Relaxed structures: Fm-3m Cu(110) on Pm-3m Ni3Si(110)

2 cells of Cu(110) on 1 of Ni3Si(110), with [001] along [001]; the film is strained by −3.1% and −3.1% in the plane and +3.3% along its normal. The learned potential PET-MAD placed the film on the substrate, for up to three pairs of terminations. DFT then relaxed up to 6 Å on each side of the interface, with the rest of the substrate held and the rest of the film rigid, and the same atoms of each slab alone.

The interface (20 Cu, 15 Ni and 5 Si atoms), relaxed in r2SCAN+rVV10:
40
Lattice="3.4579 0 0 0 4.8902 0 0 0 38.4" pbc="T T F"
Ni 3.457 0.004 7.391
Si 0.001 2.448 7.489
Ni 1.729 1.234 8.499
Ni 1.728 3.662 8.499
Si 0.002 0.002 9.755
Ni 3.458 2.447 9.805
Ni 1.728 1.218 10.979
Ni 1.729 3.673 10.979
Ni 0 0 12.2
Si 0 2.445 12.2
Ni 1.729 1.221 13.414
Ni 1.729 3.668 13.414
Si 0 0 14.643
Ni 0 2.445 14.635
Ni 1.729 1.226 15.851
Ni 1.729 3.664 15.851
Si 0 2.444 17.094
Ni 0 4.889 17.055
Ni 1.729 1.23 18.277
Ni 1.729 3.656 18.277
Cu 0 2.442 19.586
Cu 0 4.888 19.568
Cu 1.729 1.218 20.841
Cu 1.729 3.666 20.841
Cu 0 4.886 22.15
Cu 0 2.441 22.152
Cu 1.729 1.22 23.443
Cu 1.729 3.662 23.443
Cu 0 2.441 24.743
Cu 0 4.886 24.739
Cu 1.729 1.218 26.042
Cu 1.729 3.663 26.042
Cu 0 2.441 27.32
Cu 0 4.886 27.32
Cu 1.728 1.219 28.597
Cu 1.728 3.664 28.597
Cu 3.456 2.439 29.913
Cu 3.456 4.885 29.913
Cu 1.726 1.216 31.116
Cu 1.726 3.661 31.116

The slab of Pm-3m Ni3Si(110) alone (15 Ni and 5 Si atoms), relaxed in r2SCAN+rVV10:
20
Lattice="3.4579 0 0 0 4.8902 0 0 0 24" pbc="T T F"
Ni 3.457 0.004 6.601
Si 0.001 2.448 6.699
Ni 1.729 1.234 7.709
Ni 1.728 3.662 7.709
Si 0.002 0.002 8.965
Ni 3.458 2.447 9.016
Ni 1.728 1.218 10.189
Ni 1.729 3.673 10.19
Ni 0 0 11.41
Si 0 2.445 11.41
Ni 1.729 1.221 12.625
Ni 1.729 3.669 12.625
Si 0 0 13.851
Ni 0 2.445 13.86
Ni 1.729 3.67 15.05
Ni 1.729 1.22 15.051
Ni 0 4.889 16.279
Si 0 2.444 16.355
Ni 1.729 1.242 17.414
Ni 1.729 3.645 17.413

The strained slab of Fm-3m Cu(110) alone (20 Cu atoms), relaxed in r2SCAN+rVV10:
20
Lattice="3.4579 0 0 0 4.8902 0 0 0 25.6" pbc="T T F"
Cu 0 2.438 7.009
Cu 0 4.883 7.009
Cu 1.729 1.215 8.209
Cu 1.729 3.66 8.209
Cu 0 2.438 9.552
Cu 0 4.883 9.552
Cu 1.729 1.215 10.836
Cu 1.729 3.66 10.836
Cu 0 2.437 12.139
Cu 0 4.883 12.139
Cu 1.729 1.214 13.44
Cu 1.729 3.66 13.44
Cu 0 2.437 14.718
Cu 0 4.882 14.718
Cu 1.729 1.216 15.995
Cu 1.729 3.661 15.995
Cu 3.457 2.436 17.311
Cu 3.457 4.881 17.311
Cu 1.727 1.213 18.514
Cu 1.727 3.658 18.514

The interface (20 Cu, 15 Ni and 5 Si atoms), relaxed in r2SCAN+rVV10:
40
Lattice="3.4579 0 0 0 4.8902 0 0 0 38.4" pbc="T T F"
Ni 1.73 1.194 7.4
Ni 1.731 3.703 7.399
Si 0.003 0.003 8.457
Ni 0.001 2.448 8.54
Ni 1.729 1.224 9.76
Ni 1.73 3.669 9.762
Ni 0 0.001 10.953
Si 0.002 2.446 10.953
Ni 1.729 1.223 12.173
Ni 1.729 3.668 12.173
Ni 0 2.444 13.398
Si 0 4.889 13.383
Ni 1.729 1.222 14.615
Ni 1.729 3.665 14.615
Si 0 2.442 15.831
Ni 0 4.888 15.821
Ni 1.729 1.215 17.068
Ni 1.729 3.668 17.067
Si 0 4.886 18.197
Ni 0 2.441 18.283
Cu 1.729 1.224 19.555
Cu 1.729 3.656 19.555
Cu 0.001 4.884 20.828
Cu 0.001 2.439 20.88
Cu 1.73 1.207 22.147
Cu 1.729 3.669 22.147
Cu 0.001 2.437 23.445
Cu 0 4.882 23.458
Cu 1.73 1.217 24.739
Cu 1.73 3.656 24.739
Cu 0.001 2.436 26.047
Cu 0.001 4.881 26.047
Cu 1.729 1.214 27.325
Cu 1.729 3.659 27.325
Cu 0 2.438 28.602
Cu 0 4.883 28.602
Cu 1.728 1.213 29.918
Cu 1.728 3.658 29.918
Cu 3.456 2.434 31.121
Cu 3.456 4.88 31.121

The slab of Pm-3m Ni3Si(110) alone (15 Ni and 5 Si atoms), relaxed in r2SCAN+rVV10:
20
Lattice="3.4579 0 0 0 4.8902 0 0 0 24" pbc="T T F"
Ni 1.73 1.194 6.603
Ni 1.731 3.703 6.602
Si 0.003 0.003 7.66
Ni 0.001 2.448 7.743
Ni 1.729 1.224 8.963
Ni 1.73 3.669 8.965
Ni 0 0.001 10.156
Si 0.002 2.446 10.156
Ni 1.729 1.223 11.376
Ni 1.729 3.668 11.376
Si 0.001 0 12.572
Ni 0 2.445 12.601
Ni 1.729 1.227 13.823
Ni 1.729 3.663 13.823
Ni 0 0 14.991
Si 0.001 2.445 15.047
Ni 1.729 1.216 16.309
Ni 1.729 3.674 16.31
Si 0 0 17.297
Ni 0 2.445 17.423

The interface (20 Cu, 15 Ni and 5 Si atoms), relaxed in r2SCAN+rVV10:
40
Lattice="3.4579 0 0 0 4.8902 0 0 0 38.4" pbc="T T F"
Ni 1.73 4.085 6.962
Ni 0.001 2.481 7.941
Si 0.001 0.057 8.044
Ni 1.728 1.178 9.071
Ni 1.729 3.602 9.238
Ni 3.457 0.012 10.403
Si 0.002 2.437 10.381
Ni 1.729 1.244 11.583
Ni 1.729 3.684 11.632
Si 0 0 12.825
Ni 0 2.445 12.825
Ni 1.729 3.677 14.036
Ni 1.729 1.24 14.066
Ni 0 0.014 15.249
Si 0 2.439 15.279
Ni 1.729 3.608 16.447
Ni 1.729 1.187 16.583
Si 0 0.023 17.565
Ni 0 2.454 17.815
Ni 1.73 4.194 18.787
Cu 0.001 0.805 19.868
Cu 0.001 3.202 20.102
Cu 1.73 2 21.25
Cu 1.73 4.474 21.284
Cu 0.001 0.801 22.548
Cu 0.001 3.236 22.597
Cu 1.73 2.012 23.87
Cu 1.73 4.467 23.87
Cu 0.001 0.794 25.162
Cu 0.001 3.239 25.168
Cu 1.73 2.016 26.469
Cu 1.73 4.462 26.469
Cu 0.001 0.794 27.747
Cu 0.001 3.239 27.747
Cu 1.73 2.018 29.024
Cu 1.73 4.463 29.024
Cu 3.457 0.793 30.34
Cu 3.457 3.238 30.34
Cu 1.728 2.014 31.543
Cu 1.728 4.46 31.543

The slab of Pm-3m Ni3Si(110) alone (15 Ni and 5 Si atoms), relaxed in r2SCAN+rVV10:
20
Lattice="3.4579 0 0 0 4.8902 0 0 0 25.6" pbc="T T F"
Ni 1.73 4.085 6.935
Ni 0.001 2.481 7.915
Si 0.001 0.057 8.017
Ni 1.728 1.178 9.044
Ni 1.729 3.602 9.211
Ni 3.457 0.012 10.377
Si 0.002 2.437 10.354
Ni 1.729 1.244 11.556
Ni 1.729 3.684 11.605
Si 0 0 12.798
Ni 0 2.445 12.798
Ni 1.729 1.24 14.038
Ni 1.729 3.678 14.009
Ni 0 0.014 15.233
Si 0 2.435 15.249
Ni 1.729 3.602 16.405
Ni 1.729 1.182 16.568
Si 0 0.058 17.594
Ni 0 2.474 17.706
Ni 1.729 4.063 18.674
